Relaxed surfaces of CoFe2 (I4/mmm)

Miller indices refer to the conventional cell with roughly a = 2.8 Å, c = 8.5 Å. A slab's termination, or an adsorbate's site, needn't be the most stable one. Unless it was free, the lattice is the bulk crystal's, which may come from another functional.

A (103) slab (5 Co and 10 Fe atoms, net moment 36.1 μB), relaxed in RPBE:
15
Lattice="2.8693 0 0 -1.4347 6.1167 0 0 0 22.318" pbc="T T F"
Fe 0 0.063 7.087
Fe 0 4.084 7.07
Co 1.435 2.074 7.181
Co 1.435 0.05 9.107
Fe 0 2.084 9.113
Fe 1.435 4.152 9.117
Fe 0 0.067 11.139
Fe 1.435 2.132 11.179
Co 0 4.157 11.159
Fe 1.435 0.114 13.205
Co 0 2.148 13.211
Fe 1.435 4.163 13.201
Co 0 0.124 15.137
Fe 1.435 2.136 15.231
Fe 0 4.231 15.248

A (103) slab with H added as an adsorbate (15 Co, 30 Fe and 1 H atoms, net moment 108.3 μB), relaxed in RPBE with the first 27 atoms held:
46
Lattice="-4.304 6.1167 0 -4.304 -6.1167 0 0 0 22.318" pbc="T T F"
Fe -4.304 -6.054 5.837
Fe -7.173 -2.033 5.82
Fe -4.304 -2.033 5.82
Fe -1.435 -2.033 5.82
Fe -5.739 0.063 5.837
Fe -2.869 0.063 5.837
Co -5.739 -4.042 5.931
Co -2.869 -4.042 5.931
Co -4.304 2.074 5.931
Fe -4.304 -4.032 7.863
Fe -5.739 -1.965 7.867
Fe -2.869 -1.965 7.867
Co -7.173 0.05 7.857
Co -4.304 0.05 7.857
Co -1.435 0.05 7.857
Fe -5.739 2.084 7.863
Fe -2.869 2.084 7.863
Fe -4.304 4.152 7.867
Fe -4.304 -6.05 9.889
Fe -5.739 -3.985 9.929
Fe -2.869 -3.985 9.929
Co -7.173 -1.959 9.909
Co -4.304 -1.959 9.909
Co -1.435 -1.959 9.909
Fe -5.739 0.067 9.889
Fe -2.869 0.067 9.889
Fe -4.304 2.132 9.929
Fe -2.869 -1.952 11.935
Co -4.302 -3.967 11.955
Fe -5.733 -1.951 11.954
Fe -7.173 0.117 11.955
Fe -4.305 0.116 11.952
Fe -1.434 0.117 11.952
Co -5.74 2.149 11.955
Co -2.869 2.153 11.957
Fe -4.31 4.166 11.954
Co -4.31 -5.99 13.876
Co -5.733 0.127 13.876
Co -2.869 0.152 13.88
Fe -5.744 -3.975 13.975
Fe -2.869 -3.979 13.993
Fe -7.173 -1.874 13.998
Fe -4.299 -1.89 14.016
Fe -1.44 -1.889 14.016
Fe -4.299 2.142 13.975
H -2.87 -2.491 14.984

A (103) slab with H added as an adsorbate (15 Co, 30 Fe and 1 H atoms, net moment 108.3 μB), relaxed in RPBE with the first 27 atoms held:
46
Lattice="-4.304 6.1167 0 -4.304 -6.1167 0 0 0 22.318" pbc="T T F"
Fe -4.304 -6.054 5.837
Fe -7.173 -2.033 5.82
Fe -4.304 -2.033 5.82
Fe -1.435 -2.033 5.82
Fe -5.739 0.063 5.837
Fe -2.869 0.063 5.837
Co -5.739 -4.042 5.931
Co -2.869 -4.042 5.931
Co -4.304 2.074 5.931
Fe -4.304 -4.032 7.863
Fe -5.739 -1.965 7.867
Fe -2.869 -1.965 7.867
Co -7.173 0.05 7.857
Co -4.304 0.05 7.857
Co -1.435 0.05 7.857
Fe -5.739 2.084 7.863
Fe -2.869 2.084 7.863
Fe -4.304 4.152 7.867
Fe -4.304 -6.05 9.889
Fe -5.739 -3.985 9.929
Fe -2.869 -3.985 9.929
Co -7.173 -1.959 9.909
Co -4.304 -1.959 9.909
Co -1.435 -1.959 9.909
Fe -5.739 0.067 9.889
Fe -2.869 0.067 9.889
Fe -4.304 2.132 9.929
Co -4.304 -3.966 11.947
Fe -5.738 -1.951 11.945
Fe -2.87 -1.951 11.945
Fe -7.174 0.114 11.952
Fe -4.304 0.12 11.952
Fe -1.434 0.114 11.952
Co -5.744 2.152 11.964
Co -2.864 2.152 11.964
Fe -4.304 4.169 11.951
Co -4.304 -5.985 13.915
Co -5.736 0.127 13.88
Co -2.872 0.127 13.88
Fe -5.741 -3.973 13.989
Fe -2.867 -3.973 13.989
Fe -7.172 -1.879 13.987
Fe -4.304 -1.867 13.992
Fe -1.436 -1.879 13.987
Fe -4.304 2.145 13.979
H -4.305 -4.612 14.961

A (103) slab with H added as an adsorbate (15 Co, 30 Fe and 1 H atoms, net moment 108.3 μB), relaxed in RPBE with the first 27 atoms held:
46
Lattice="-4.304 6.1167 0 -4.304 -6.1167 0 0 0 22.318" pbc="T T F"
Fe -4.304 -6.054 5.837
Fe -7.173 -2.033 5.82
Fe -4.304 -2.033 5.82
Fe -1.435 -2.033 5.82
Fe -5.739 0.063 5.837
Fe -2.869 0.063 5.837
Co -5.739 -4.042 5.931
Co -2.869 -4.042 5.931
Co -4.304 2.074 5.931
Fe -4.304 -4.032 7.863
Fe -5.739 -1.965 7.867
Fe -2.869 -1.965 7.867
Co -7.173 0.05 7.857
Co -4.304 0.05 7.857
Co -1.435 0.05 7.857
Fe -5.739 2.084 7.863
Fe -2.869 2.084 7.863
Fe -4.304 4.152 7.867
Fe -4.304 -6.05 9.889
Fe -5.739 -3.985 9.929
Fe -2.869 -3.985 9.929
Co -7.173 -1.959 9.909
Co -4.304 -1.959 9.909
Co -1.435 -1.959 9.909
Fe -5.739 0.067 9.889
Fe -2.869 0.067 9.889
Fe -4.304 2.132 9.929
Fe -2.868 -1.954 11.948
Fe -5.739 -1.95 11.948
Fe -1.435 0.117 11.933
Fe -4.305 4.163 11.948
Co -4.305 -3.966 11.961
Fe -7.176 0.117 11.958
Fe -4.301 0.117 11.958
Co -5.739 2.15 11.962
Co -2.868 2.151 11.961
Co -4.323 -5.99 13.894
Co -5.739 0.129 13.885
Co -2.85 0.127 13.894
Fe -5.739 -3.963 13.99
Fe -2.871 -3.984 13.978
Fe -7.174 -1.886 13.995
Fe -4.303 -1.886 13.995
Fe -1.435 -1.887 14.013
Fe -4.302 2.133 13.978
H -1.435 -0.234 14.881

A (103) slab with N added as an adsorbate (15 Co, 30 Fe and 1 N atoms, net moment 107.1 μB), relaxed in RPBE with the first 27 atoms held:
46
Lattice="-4.304 6.1167 0 -4.304 -6.1167 0 0 0 22.318" pbc="T T F"
Fe -4.304 -6.054 5.837
Fe -7.173 -2.033 5.82
Fe -4.304 -2.033 5.82
Fe -1.435 -2.033 5.82
Fe -5.739 0.063 5.837
Fe -2.869 0.063 5.837
Co -5.739 -4.042 5.931
Co -2.869 -4.042 5.931
Co -4.304 2.074 5.931
Fe -4.304 -4.032 7.863
Fe -5.739 -1.965 7.867
Fe -2.869 -1.965 7.867
Co -7.173 0.05 7.857
Co -4.304 0.05 7.857
Co -1.435 0.05 7.857
Fe -5.739 2.084 7.863
Fe -2.869 2.084 7.863
Fe -4.304 4.152 7.867
Fe -4.304 -6.05 9.889
Fe -5.739 -3.985 9.929
Fe -2.869 -3.985 9.929
Co -7.173 -1.959 9.909
Co -4.304 -1.959 9.909
Co -1.435 -1.959 9.909
Fe -5.739 0.067 9.889
Fe -2.869 0.067 9.889
Fe -4.304 2.132 9.929
Fe -5.737 -1.948 11.948
Fe -2.869 -1.945 11.925
Co -2.869 2.151 11.95
Fe -4.305 4.168 11.948
Co -4.297 -3.964 11.963
Fe -7.173 0.124 11.957
Fe -4.309 0.113 11.952
Fe -1.43 0.113 11.952
Co -5.745 2.153 11.963
Co -4.307 -5.999 13.883
Co -5.736 0.118 13.883
Co -2.869 0.165 13.884
Fe -5.749 -3.975 13.958
Fe -7.173 -1.876 13.962
Fe -4.314 -1.908 14.018
Fe -1.424 -1.908 14.018
Fe -4.294 2.141 13.958
Fe -2.869 -4.008 14.05
N -2.869 -2.438 14.98

A (103) slab with N added as an adsorbate (15 Co, 30 Fe and 1 N atoms, net moment 107.4 μB), relaxed in RPBE with the first 27 atoms held:
46
Lattice="-4.304 6.1167 0 -4.304 -6.1167 0 0 0 22.318" pbc="T T F"
Fe -4.304 -6.054 5.837
Fe -7.173 -2.033 5.82
Fe -4.304 -2.033 5.82
Fe -1.435 -2.033 5.82
Fe -5.739 0.063 5.837
Fe -2.869 0.063 5.837
Co -5.739 -4.042 5.931
Co -2.869 -4.042 5.931
Co -4.304 2.074 5.931
Fe -4.304 -4.032 7.863
Fe -5.739 -1.965 7.867
Fe -2.869 -1.965 7.867
Co -7.173 0.05 7.857
Co -4.304 0.05 7.857
Co -1.435 0.05 7.857
Fe -5.739 2.084 7.863
Fe -2.869 2.084 7.863
Fe -4.304 4.152 7.867
Fe -4.304 -6.05 9.889
Fe -5.739 -3.985 9.929
Fe -2.869 -3.985 9.929
Co -7.173 -1.959 9.909
Co -4.304 -1.959 9.909
Co -1.435 -1.959 9.909
Fe -5.739 0.067 9.889
Fe -2.869 0.067 9.889
Fe -4.304 2.132 9.929
Co -4.304 -3.967 11.934
Fe -4.304 0.095 11.947
Co -5.709 2.153 11.929
Co -2.899 2.153 11.929
Fe -4.304 4.193 11.944
Fe -5.743 -1.964 11.963
Fe -2.865 -1.964 11.963
Fe -7.166 0.132 11.977
Fe -1.442 0.132 11.977
Co -5.67 0.072 13.893
Co -2.938 0.072 13.893
Co -4.304 -5.827 13.959
Fe -7.223 -1.811 14.001
Fe -1.385 -1.811 14.001
Fe -6.924 2.158 13.985
Fe -4.304 2.16 13.964
Fe -1.684 2.158 13.985
Fe -4.304 -2.032 14.061
N -4.304 -3.946 14.669

A (103) slab with N added as an adsorbate (15 Co, 30 Fe and 1 N atoms, net moment 107.3 μB), relaxed in RPBE with the first 27 atoms held:
46
Lattice="-4.304 6.1167 0 -4.304 -6.1167 0 0 0 22.318" pbc="T T F"
Fe -4.304 -6.054 5.837
Fe -7.173 -2.033 5.82
Fe -4.304 -2.033 5.82
Fe -1.435 -2.033 5.82
Fe -5.739 0.063 5.837
Fe -2.869 0.063 5.837
Co -5.739 -4.042 5.931
Co -2.869 -4.042 5.931
Co -4.304 2.074 5.931
Fe -4.304 -4.032 7.863
Fe -5.739 -1.965 7.867
Fe -2.869 -1.965 7.867
Co -7.173 0.05 7.857
Co -4.304 0.05 7.857
Co -1.435 0.05 7.857
Fe -5.739 2.084 7.863
Fe -2.869 2.084 7.863
Fe -4.304 4.152 7.867
Fe -4.304 -6.05 9.889
Fe -5.739 -3.985 9.929
Fe -2.869 -3.985 9.929
Co -7.173 -1.959 9.909
Co -4.304 -1.959 9.909
Co -1.435 -1.959 9.909
Fe -5.739 0.067 9.889
Fe -2.869 0.067 9.889
Fe -4.304 2.132 9.929
Fe -5.707 -1.946 11.918
Fe -2.901 -1.946 11.918
Fe -4.304 0.149 11.944
Fe -4.304 4.18 11.95
Co -4.304 -3.987 11.96
Fe -7.159 0.114 11.97
Fe -1.449 0.114 11.97
Co -5.747 2.174 11.971
Co -2.861 2.174 11.971
Co -5.66 0.21 13.888
Co -2.948 0.21 13.888
Co -4.304 6.114 13.937
Fe -5.69 -4.04 13.984
Fe -2.918 -4.04 13.984
Fe -6.873 -1.879 13.996
Fe -4.304 -1.887 14.003
Fe -1.735 -1.879 13.996
Fe -4.304 2.287 14.031
N -4.304 4.223 14.506

A (103) slab (15 Co and 30 Fe atoms, net moment 108.2 μB), relaxed in RPBE with the first 27 atoms held:
45
Lattice="-4.304 6.1167 0 -4.304 -6.1167 0 0 0 22.318" pbc="T T F"
Fe -4.304 -6.054 5.837
Fe -7.173 -2.033 5.82
Fe -4.304 -2.033 5.82
Fe -1.435 -2.033 5.82
Fe -5.739 0.063 5.837
Fe -2.869 0.063 5.837
Co -5.739 -4.042 5.931
Co -2.869 -4.042 5.931
Co -4.304 2.074 5.931
Fe -4.304 -4.032 7.863
Fe -5.739 -1.965 7.867
Fe -2.869 -1.965 7.867
Co -7.173 0.05 7.857
Co -4.304 0.05 7.857
Co -1.435 0.05 7.857
Fe -5.739 2.084 7.863
Fe -2.869 2.084 7.863
Fe -4.304 4.152 7.867
Fe -4.304 -6.05 9.889
Fe -5.739 -3.985 9.929
Fe -2.869 -3.985 9.929
Co -7.173 -1.959 9.909
Co -4.304 -1.959 9.909
Co -1.435 -1.959 9.909
Fe -5.739 0.067 9.889
Fe -2.869 0.067 9.889
Fe -4.304 2.132 9.929
Fe -5.739 -1.949 11.947
Fe -2.869 -1.949 11.947
Fe -4.304 4.166 11.946
Co -4.304 -3.965 11.957
Fe -7.173 0.118 11.952
Fe -4.304 0.119 11.951
Fe -1.435 0.118 11.952
Co -5.739 2.152 11.958
Co -2.869 2.152 11.958
Co -4.304 -5.987 13.881
Co -5.739 0.13 13.882
Co -2.869 0.13 13.882
Fe -5.738 -3.974 13.977
Fe -2.87 -3.974 13.977
Fe -7.173 -1.879 13.991
Fe -4.304 -1.879 13.994
Fe -1.435 -1.879 13.991
Fe -4.304 2.142 13.976
